Relaxed point defects in Mn3Co20B6 (Fm-3m)

Each is one defect in a periodic cell, named by the atoms that it adds and removes. Nearby atoms may have rearranged, and its site needn't be the most stable one. Unless it was free, the lattice is the bulk crystal's, which may come from another functional.

One interstitial H atom (B6Co20HMn3, net moment 37.7 μB), relaxed in r2SCAN with the lattice free:
30
Lattice="5.2152 -0.0225 -5.2638 -5.1926 -5.1926 0 -5.2377 5.2377 0" pbc="T T T"
Co -3.425 1.81 -5.258
Co -1.828 3.407 -5.258
H -2.604 -2.606 -4.197
Co -1.256 -1.258 -4.039
Co 1.197 -1.215 -4.049
Co -1.213 1.195 -4.049
Co 1.24 1.238 -4.039
Co -3.422 0.014 -3.449
Co -5.222 1.813 -3.449
Co -0.032 3.404 -3.449
Co -1.831 5.204 -3.449
B -0.008 -0.01 -2.876
Mn -2.627 2.609 -2.679
Mn -2.604 -2.606 -2.446
B -5.223 0.012 -2.43
Co -0.012 -1.817 -1.841
Co -1.815 -0.014 -1.841
Co 1.8 -0.006 -1.841
Co -0.004 1.797 -1.841
Co -6.444 -1.209 -1.246
Co -4.03 -1.18 -1.205
Co -6.416 1.205 -1.205
Co -4.002 1.234 -1.246
Co -1.794 1.776 -0.09
Co -3.46 3.442 -0.09
B -5.21 -2.398 -0.008
B -7.633 0.025 -0.008
B -2.813 0 -0.008
Mn -0.008 -0.01 -0.017
B -5.236 2.423 -0.008
